Relaxed structures from a DFT study of the 180° domain wall on (010) in polar orthorhombic (Pca21) Zr0.911Si0.089O2

They can include metastable forms and reference structures, such as a clean host or a free molecule. Learned potentials proposed many of the starting structures, and made any amorphous part.

The alloy with the wall at one place (O112Si5Zr51), relaxed in r2SCAN+rVV10:
168
Lattice="5.0512 5.2017 0.0008 -5.0512 5.2017 0.0021 -0.004 0.0101 35.5781" pbc="T T T"
O -3.744 3.979 0.192
O 3.906 6.358 0.195
O 1.291 3.999 0.28
O -1.127 6.337 0.285
Zr 0.102 2.522 1.301
Zr -2.444 5.132 1.32
Zr 2.597 5.21 1.319
Zr 0.054 7.819 1.302
O -3.939 6.151 2.24
O -0.951 9.396 2.234
O -1.017 4.097 2.503
O 1.177 6.247 2.503
O -1.284 1.52 2.677
O 1.444 8.824 2.677
O 1.627 3.516 2.824
O -1.462 6.83 2.827
Zr -4.975 5.172 3.746
Si -2.443 7.776 3.799
Zr -2.443 2.575 3.942
Zr 0.078 5.175 3.87
O 1.561 1.684 4.772
O -1.391 8.67 4.766
O -3.841 4.226 5.178
O 4.004 6.132 5.18
O -1.292 3.59 5.258
O 1.145 4.24 5.266
O -0.975 6.116 5.27
O 1.457 6.771 5.261
Zr 0.209 2.499 6.258
Zr -0.047 7.859 6.261
Zr -2.311 5.126 6.482
Zr 2.465 5.237 6.486
O 3.98 4.188 7.445
O -3.823 6.176 7.447
O 1.496 3.539 7.49
O -1.346 6.828 7.485
O -1.294 1.617 7.591
O 1.452 8.749 7.591
O -0.984 4.332 8.014
O 1.135 6.038 8.011
Zr -4.975 5.185 8.845
Zr -2.446 7.785 8.809
Zr -2.445 2.585 8.978
Si 0.076 5.185 9.014
O 1.459 1.553 10.072
O 1.055 4.267 10.057
O -0.9 6.107 10.055
O -1.301 8.82 10.072
O -3.826 4.159 10.166
O 3.982 6.215 10.167
O -1.409 3.509 10.426
O 1.565 6.865 10.423
Zr 0.101 2.541 11.435
Zr -2.415 5.144 11.394
Zr 2.569 5.23 11.395
Zr 0.058 7.835 11.435
O 4.102 4.27 12.384
O -3.944 6.108 12.389
O -1.286 1.525 12.707
O -1.011 4.193 12.686
O 1.169 6.184 12.686
O 1.443 8.852 12.708
O 1.618 3.508 12.802
O -1.456 6.867 12.807
Si -2.447 7.791 13.833
Zr -2.445 2.589 13.931
Zr -4.976 5.191 13.871
Zr 0.073 5.195 14.077
O 1.581 1.675 14.796
O -1.425 8.708 14.795
O -1.305 3.673 15.178
O 1.454 6.72 15.177
O -0.998 1.05 15.364
O -3.905 4.141 15.368
O 1.147 4.184 15.488
O -0.994 6.205 15.493
Zr 0.117 2.631 16.456
Zr -2.425 5.133 16.512
Zr 2.571 5.261 16.514
Zr 0.032 7.762 16.454
O -3.772 6.404 17.442
O -1.13 9.194 17.44
O -1.133 3.956 17.641
O 1.282 6.44 17.643
O -1.217 1.366 17.982
O -3.686 3.828 17.983
O 1.366 3.828 17.959
O -1.217 6.568 17.96
Zr -4.977 5.195 18.949
Zr 0.074 5.196 19.026
Zr -2.452 2.595 19.145
Zr -2.452 7.797 19.082
O -3.711 6.432 20.047
O -1.198 9.169 20.046
O -1.198 3.953 20.185
O 1.34 6.444 20.186
O 1.341 3.865 20.503
O -1.2 6.532 20.505
O -1.205 1.352 20.606
O -3.706 3.843 20.604
Zr 0.07 2.64 21.61
Zr -2.472 5.219 21.621
Zr 2.621 5.176 21.623
Zr 0.08 7.757 21.613
O -3.491 6.791 22.549
O -1.424 8.795 22.544
O -1.401 3.652 22.743
O 1.539 6.736 22.745
O 1.23 4.076 22.997
O -1.091 6.311 22.999
O -3.974 4.221 23.241
O 4.107 6.159 23.244
Zr -2.454 7.795 24.053
Si -4.982 5.191 24.163
Zr 0.07 5.193 24.176
Zr -2.455 2.593 24.279
O -3.985 6.153 25.112
O -0.93 9.43 25.11
O -1.093 4.072 25.343
O 1.231 6.313 25.344
O 1.518 3.667 25.53
O -1.38 6.717 25.531
O -1.43 1.589 25.778
O -3.482 3.594 25.778
Zr 0.072 2.62 26.689
Zr -2.51 5.196 26.686
Zr 2.649 5.189 26.686
Zr 0.068 7.764 26.69
O -3.475 6.796 27.59
O -1.439 8.789 27.588
O -1.379 3.673 27.85
O 1.517 6.711 27.85
O 1.232 4.07 28.046
O -1.094 6.314 28.047
O -3.991 4.229 28.238
O 4.128 6.153 28.239
Zr -2.456 7.794 29.118
Si -4.982 5.192 29.196
Zr 0.069 5.192 29.211
Zr -2.457 2.592 29.304
O -3.966 6.161 30.107
O -0.95 9.423 30.105
O -1.076 4.064 30.395
O 1.212 6.32 30.396
O 1.541 3.65 30.659
O -1.405 6.733 30.66
O -1.423 1.583 30.788
O 1.559 8.801 30.789
Zr -2.48 5.16 31.736
Zr 2.617 5.226 31.737
Zr 0.043 2.634 31.787
Zr 0.094 7.751 31.788
O -3.701 6.515 32.744
O -1.217 9.069 32.741
O -1.216 3.892 32.907
O 1.351 6.491 32.908
O -1.175 1.273 33.246
O -3.742 3.906 33.246
O 1.309 3.914 33.25
O -1.175 6.469 33.252
Zr -2.459 7.796 34.22
Zr -2.458 2.593 34.298
Zr -4.982 5.193 34.351
Zr 0.068 5.193 34.419
O 1.333 1.403 35.337
O -1.177 8.953 35.335
O -1.191 3.763 35.477
O 1.345 6.594 35.477

The alloy with the wall at one place (O112Si5Zr51), relaxed in r2SCAN+rVV10:
168
Lattice="5.0512 5.2017 0 -5.0512 5.2017 0 0.336 0.0075 35.5456" pbc="T T T"
O -1.361 3.975 0.097
O 1.207 6.572 0.122
O 1.203 1.411 0.286
O 3.683 3.959 0.282
Zr -0.106 2.725 1.249
Zr -0.062 7.829 1.228
Zr -2.615 5.257 1.276
Zr 2.471 5.308 1.308
O 1.412 8.89 2.191
O -1.564 1.662 2.255
O -1.56 6.829 2.342
O 1.399 3.737 2.383
O -1.223 4.166 2.594
O 1.047 6.416 2.633
O 0.962 1.042 2.937
O 3.968 4.297 2.929
Zr 2.408 7.896 3.697
Zr -0.027 5.207 3.825
Si 5.023 5.235 3.828
Zr 2.495 2.635 3.943
O -4.065 4.251 4.716
O 4.07 6.183 4.833
O 1.152 4.084 4.97
O -1.177 6.346 4.991
O -1.449 3.681 5.088
O 1.458 6.689 5.178
O 1.506 1.629 5.514
O 3.531 3.603 5.467
Zr -0.082 2.648 6.235
Zr 2.611 5.27 6.338
Zr -2.638 5.206 6.42
Zr -0.026 7.724 6.369
O 1.584 8.668 7.061
O -1.312 1.49 7.369
O 1.432 3.723 7.508
O -1.12 4.028 7.556
O -1.337 6.635 7.618
O 1.286 6.286 7.783
O -0.855 9.304 7.862
O -3.885 5.73 8.039
Zr -2.416 2.719 8.689
Zr 2.767 2.82 8.862
Zr 0.153 4.971 8.867
Si 0.152 10.048 9.137
O 0.95 8.667 9.741
O -1.482 4.215 10.024
O 1.134 3.505 10.051
O 3.737 4.286 10.147
O 3.243 6.867 10.314
O 0.628 0.694 10.39
O -1.774 6.904 10.426
O 0.727 6.055 10.49
Zr -0.182 2.462 11.391
Zr -2.622 5.216 11.466
Zr 2.375 5.228 11.481
Zr -0.132 7.725 11.504
O -1.481 3.622 12.563
O 1.04 9.284 12.554
O 1.172 1.5 12.695
O 1.074 4.085 12.666
O 3.694 6.224 12.729
O 3.609 3.634 12.765
O -1.349 6.223 12.786
O 1.166 6.718 12.828
Zr 2.399 2.516 13.989
Zr 4.921 5.12 13.986
Zr -0.016 5.19 14.002
Zr 2.503 7.787 13.985
O -1.364 4.127 15.101
O 1.109 1.008 15.217
O 1.194 3.637 15.22
O 3.672 6.7 15.246
O 1.161 8.814 15.181
O 3.745 4.114 15.405
O 1.1 6.24 15.4
O -1.435 6.726 15.361
Zr -2.64 5.118 16.437
Zr -0.055 2.578 16.509
Zr 2.394 5.137 16.596
Zr -0.096 7.812 16.56
O -1.651 3.449 17.458
O 0.852 4.278 17.648
O 0.918 9.457 17.637
O 1.397 1.669 17.711
O 3.756 6.106 17.805
O -1.375 6.018 17.916
O 1.201 6.853 17.93
O -1.647 8.524 18.008
Si -2.281 7.163 18.787
Zr 5.105 5.334 19.147
Zr 2.619 7.891 19.106
Zr 0.261 5.391 19.21
O -3.36 6.45 19.998
O -0.907 1.808 20.147
O -1.228 4.34 20.112
O -1.074 7.053 20.112
O 1.344 9.068 20.271
O 1.368 3.997 20.473
O 1.482 6.544 20.499
O 4.025 4.498 20.652
Zr 0.113 2.852 21.526
Zr -2.433 5.281 21.563
Zr 0.047 8.053 21.551
Zr 2.461 5.261 21.798
O -1.461 3.621 22.462
O 1.42 1.685 22.675
O -3.793 4.313 22.83
O -1.051 6.181 22.804
O 3.878 6.36 22.869
O 3.774 3.778 22.988
O 1.223 6.897 23.019
O 1.062 4.418 23.136
Zr -2.275 2.674 24.042
Zr 2.657 2.541 24.083
Zr 5.133 5.355 24.124
Si 0.193 5.714 24.078
O -0.819 4.533 24.976
O -0.721 7.013 25.02
O 1.492 6.043 25.24
O -0.932 1.802 25.334
O -3.492 6.228 25.359
O 1.723 8.758 25.48
O 1.917 3.473 25.653
O 4.301 4.375 25.667
Zr -2.162 5.118 26.474
Zr 2.699 5.25 26.658
Zr 0.199 7.95 26.69
Zr 0.421 2.616 26.75
O -0.82 6.264 27.506
O -1.111 3.698 27.733
O -3.666 4.308 27.808
O 1.269 4.326 27.779
O 4.217 6.281 27.828
O 1.602 6.839 27.882
O 1.736 1.77 28.225
O -1.255 8.808 28.192
Zr -2.216 2.674 29.085
Zr 0.195 5.389 29.076
Si 2.784 2.686 29.174
Zr 0.282 0.073 29.263
O -1.235 6.904 30.046
O 1.848 3.581 30.217
O -1.082 1.597 30.333
O 1.644 8.922 30.315
O -0.815 4.199 30.456
O 1.349 6.319 30.527
O 4.304 4.276 30.75
O -3.725 6.24 30.755
Zr 0.318 2.616 31.694
Zr -2.242 5.191 31.673
Zr 2.79 5.282 31.677
Zr 0.267 7.909 31.7
O 1.488 4.083 32.744
O -0.935 6.432 32.656
O -3.553 4.064 32.794
O 4.096 6.45 32.798
O -0.998 3.849 33.074
O 1.537 6.675 33.105
O 1.525 1.488 33.236
O -0.984 9.039 33.233
Zr 0.255 5.28 34.153
Zr 5.302 5.28 34.227
Zr -2.264 2.675 34.279
Zr 2.758 2.704 34.354
O -0.981 1.365 35.333
O 1.492 4.015 35.338
O -0.988 6.565 35.29
O 1.5 9.199 35.302

The alloy with the wall at one place (O112Si5Zr51), relaxed in r2SCAN+rVV10:
168
Lattice="5.0512 5.2017 0 -5.0512 5.2017 0 0.336 0.0075 35.5456" pbc="T T T"
O -1.187 4.026 0.12
O 1.385 6.623 0.143
O 1.384 1.458 0.329
O 3.861 4.014 0.304
Zr 0.071 2.793 1.251
Zr -2.438 5.303 1.325
Zr 2.645 5.376 1.301
Zr 0.125 7.907 1.277
O -3.375 3.669 2.217
O -1.304 1.645 2.299
O -1.348 6.848 2.349
O 1.613 3.755 2.433
O -0.991 4.182 2.64
O 1.275 6.424 2.652
O -3.816 6.182 2.983
O -0.791 9.44 2.953
Zr -2.371 2.683 3.739
Si -4.828 5.197 3.876
Zr 0.256 5.185 3.855
Zr -2.324 7.824 3.951
O -3.81 4.218 4.792
O -0.738 0.924 4.878
O -0.932 6.322 4.984
O 1.403 4.094 5.063
O -1.195 3.666 5.178
O 1.703 6.724 5.181
O -3.299 6.813 5.494
O -1.271 8.778 5.471
Zr 0.236 2.63 6.38
Zr -2.31 5.204 6.377
Zr 2.862 5.207 6.378
Zr 0.248 7.756 6.361
O -1.221 1.588 7.34
O -3.288 3.586 7.255
O -1.178 6.713 7.534
O 1.688 3.65 7.606
O 1.405 6.273 7.647
O -0.888 4.12 7.663
O -0.696 9.442 7.905
O -3.777 6.12 7.962
Zr -2.286 2.61 8.771
Si -4.754 5.141 8.912
Zr 0.338 5.13 8.904
Zr -2.265 7.72 8.982
O -3.706 4.198 9.828
O -0.696 0.822 9.936
O -0.863 6.162 10.127
O -1.114 3.517 10.218
O 1.468 4.095 10.213
O 1.744 6.711 10.198
O -1.16 8.677 10.378
O -3.265 6.771 10.468
Zr -2.229 5.138 11.432
Zr 2.938 5.11 11.392
Zr 0.294 7.675 11.403
Zr 0.317 2.586 11.455
O 1.707 8.744 12.444
O -0.969 1.436 12.602
O -0.977 6.643 12.646
O -0.871 4.09 12.688
O 1.586 6.146 12.701
O -0.878 9.261 12.747
O 1.633 3.552 12.763
O -3.444 6.132 12.869
Zr -2.242 2.513 13.903
Zr -4.776 5.134 14.013
Zr 0.41 5.075 14
Zr -2.188 7.636 14.004
O -3.426 4.023 15.043
O -0.913 3.523 15.167
O -0.856 6.171 15.197
O 1.653 6.627 15.247
O -0.944 8.765 15.242
O 4.175 6.2 15.318
O 1.602 4.034 15.384
O -3.352 6.626 15.437
Zr -2.121 5.013 16.417
Zr 0.342 2.575 16.546
Zr 0.338 7.735 16.469
Zr 2.95 5.069 16.582
O -3.047 3.314 17.407
O -0.479 4.282 17.5
O -0.528 9.449 17.607
O -1.028 6.785 17.768
O -0.861 1.616 17.94
O 1.68 6.024 17.93
O 1.943 3.164 17.999
O -3.237 5.791 18.03
Si -2.454 7.072 18.803
Zr 0.147 5.329 19.137
Zr 5.053 5.351 19.236
Zr 2.613 7.749 19.15
O -1.266 4.081 20.041
O -1.311 6.721 20.104
O 1.381 1.54 20.155
O 1.298 9.141 20.155
O 1.312 6.666 20.426
O -1.174 1.476 20.506
O 3.844 4.204 20.463
O 1.201 4.171 20.565
Zr 0.122 2.806 21.522
Zr -2.408 5.267 21.503
Zr 0.023 8.046 21.521
Zr 2.55 5.308 21.708
O -1.508 3.605 22.451
O -3.931 4.405 22.634
O -1.001 6.17 22.696
O 1.384 1.736 22.805
O 3.721 3.77 22.877
O 3.839 6.304 23.047
O 1.217 6.987 23.026
O 1.131 4.503 23.191
Si 0.197 5.784 24.024
Zr -2.24 2.676 24.09
Zr 2.59 2.728 24.118
Zr 0.189 0.173 24.177
O -0.84 4.582 24.929
O -0.802 7.054 24.977
O 1.431 6.218 25.303
O 1.618 8.96 25.299
O -3.512 6.369 25.447
O -0.985 1.854 25.471
O 4.219 4.394 25.621
O 1.818 3.637 25.677
Zr -2.112 5.205 26.43
Zr 0.227 7.998 26.624
Zr 2.708 5.351 26.669
Zr 0.449 2.674 26.818
O -0.785 6.33 27.48
O -1.09 3.78 27.738
O -3.652 4.383 27.726
O -0.822 1.129 27.895
O 1.333 4.395 27.859
O 1.628 6.938 27.881
O -1.196 8.847 28.195
O 1.769 1.835 28.277
Zr -2.142 2.707 29.103
Zr 0.234 5.492 29.084
Si 2.85 2.751 29.195
Zr 0.37 0.119 29.263
O -1.173 6.95 30.055
O 1.949 3.622 30.279
O -3.322 3.795 30.295
O -0.992 1.672 30.375
O -0.717 4.268 30.471
O 1.445 6.39 30.526
O 4.396 4.331 30.763
O -3.647 6.281 30.786
Zr 0.436 2.685 31.711
Zr -2.128 5.274 31.68
Zr 2.895 5.356 31.691
Zr 0.382 7.988 31.724
O -0.821 6.505 32.677
O -0.841 1.302 32.835
O -3.425 4.127 32.8
O 1.61 4.157 32.77
O -0.871 3.918 33.095
O 1.656 6.748 33.119
O 1.649 1.556 33.266
O -0.846 9.096 33.258
Zr 0.396 0.12 34.247
Zr 0.398 5.324 34.174
Zr -2.113 2.716 34.292
Zr 2.925 2.729 34.379
O -3.386 4.054 35.327
O -0.814 6.623 35.311
O -0.812 1.43 35.361
O 1.663 4.068 35.365

The alloy with the wall at one place (O112Si5Zr51), relaxed in r2SCAN+rVV10:
168
Lattice="5.0512 5.2017 0 -5.0512 5.2017 0 0.336 0.0075 35.5456" pbc="T T T"
O -1.102 3.875 0.145
O 1.488 6.52 0.171
O -3.564 6.549 0.324
O -1.11 9.057 0.339
Zr 0.173 2.649 1.276
Zr -2.355 5.173 1.326
Zr 2.74 5.244 1.319
Zr 0.22 7.767 1.281
O -1.259 1.568 2.293
O -3.34 3.59 2.262
O 1.677 3.652 2.426
O -1.264 6.735 2.392
O -0.931 4.077 2.649
O 1.357 6.319 2.671
O -3.796 6.129 2.96
O -0.778 9.393 2.975
Zr -2.305 2.594 3.748
Si -4.805 5.161 3.877
Zr 0.25 5.151 3.855
Zr -2.275 7.785 3.948
O -3.799 4.202 4.825
O -0.728 0.911 4.854
O 1.421 4.065 5.046
O -0.901 6.286 5.022
O -1.186 3.638 5.189
O 1.719 6.702 5.203
O -3.277 6.788 5.477
O -1.255 8.75 5.488
Zr 0.261 2.604 6.373
Zr -2.313 5.173 6.376
Zr 2.858 5.183 6.374
Zr 0.272 7.736 6.37
O -1.217 1.572 7.311
O -3.286 3.571 7.292
O 1.694 3.649 7.584
O -1.154 6.688 7.566
O -0.88 4.093 7.667
O 1.426 6.257 7.672
O -3.79 6.107 7.921
O -0.702 9.429 7.921
Zr -2.252 2.581 8.768
Si -4.766 5.162 8.905
Zr 0.291 5.157 8.904
Zr -2.242 7.77 8.959
O -0.731 0.871 9.886
O -3.728 4.252 9.871
O -1.136 3.554 10.225
O 1.451 4.144 10.195
O -0.863 6.191 10.18
O 1.729 6.781 10.223
O -3.284 6.817 10.393
O -1.178 8.71 10.381
Zr 0.32 2.608 11.435
Zr -2.282 5.165 11.39
Zr 2.894 5.177 11.384
Zr 0.278 7.727 11.428
O -1.029 1.518 12.544
O 1.637 8.818 12.543
O 1.58 3.638 12.745
O -0.938 4.138 12.723
O -3.52 6.195 12.729
O 1.546 6.189 12.71
O -0.974 6.679 12.716
O -0.908 9.342 12.699
Zr -2.207 2.582 13.919
Zr -2.213 7.753 13.926
Zr -4.733 5.146 13.986
Zr 0.321 5.156 13.999
O -0.96 8.786 15.134
O -3.481 4.096 15.202
O 4.141 6.253 15.199
O -3.419 6.735 15.204
O 1.622 6.742 15.231
O -0.984 3.582 15.263
O 1.504 4.11 15.407
O -0.864 6.201 15.361
Zr 0.374 2.541 16.529
Zr -2.21 5.139 16.522
Zr 2.843 5.251 16.468
Zr 0.247 7.765 16.508
O -0.757 9.427 17.442
O -3.714 6.09 17.522
O 1.433 6.164 17.737
O -1.058 1.55 17.777
O -0.794 4.151 17.798
O 1.671 8.774 17.768
O -1.253 6.861 17.88
O 1.809 3.467 18.087
Zr 0.257 10.319 18.929
Si -2.146 7.751 18.97
Zr -2.163 2.633 19.064
Zr 0.473 5.066 19.159
O -1.032 8.636 19.844
O -3.147 6.832 19.988
O -1.004 3.667 20.405
O -3.605 4.193 20.357
O -0.64 6.122 20.412
O 4.26 6.147 20.369
O 1.714 6.781 20.351
O 1.533 4.186 20.693
Zr 0.428 2.522 21.435
Zr 0.252 7.823 21.435
Zr -2.189 5.366 21.466
Zr 2.716 5.497 21.812
O -1.588 7.384 22.185
O -1.342 1.98 22.532
O -3.755 6.212 22.672
O 1.013 6.171 22.862
O 1.527 8.821 22.897
O 0.843 3.442 23.22
O 3.821 4.46 23.175
O -1.224 5.075 23.281
Zr 2.531 2.509 23.936
Zr -1.608 3.163 24.095
Zr -4.495 4.91 24.171
Si 0.181 5.734 24.299
O -0.671 7.082 24.872
O 1.499 6.196 25.342
O -0.847 1.823 25.404
O -3.072 3.74 25.42
O -0.41 4.48 25.409
O -3.355 6.324 25.38
O 2.196 3.599 25.601
O -0.431 9.584 25.848
Zr 2.941 5.355 26.558
Zr 0.452 7.879 26.641
Zr 0.617 2.758 26.683
Zr -2.119 5.267 26.724
O -0.556 6.29 27.501
O 1.554 4.361 27.766
O -0.599 1.139 27.881
O -0.893 3.794 27.875
O -3.476 4.272 27.854
O 1.85 6.856 27.894
O -3.001 6.942 28.093
O -0.969 8.78 28.304
Zr -1.963 2.63 29.125
Zr 0.423 5.316 29.083
Si -2.032 7.824 29.167
Zr -4.677 5.167 29.295
O -1.067 6.782 30.056
O 2.012 3.473 30.183
O -3.215 3.639 30.343
O -0.914 1.49 30.395
O -0.591 4.117 30.517
O 1.535 6.228 30.582
O -3.551 6.149 30.747
O -0.575 9.374 30.831
Zr 0.547 2.55 31.699
Zr -2.035 5.144 31.678
Zr 2.998 5.243 31.738
Zr 0.502 7.834 31.741
O -0.727 6.378 32.694
O -3.305 3.97 32.829
O 1.729 3.98 32.76
O -0.737 1.199 32.853
O -0.76 3.794 33.12
O 1.762 6.584 33.158
O -3.287 6.595 33.253
O -0.732 8.977 33.305
Zr 0.482 5.176 34.18
Zr -2.006 2.587 34.313
Zr -4.543 5.193 34.256
Zr -2.027 7.798 34.382
O -0.719 6.467 35.333
O -0.712 1.272 35.376
O -3.286 3.941 35.359
O 1.757 3.948 35.361
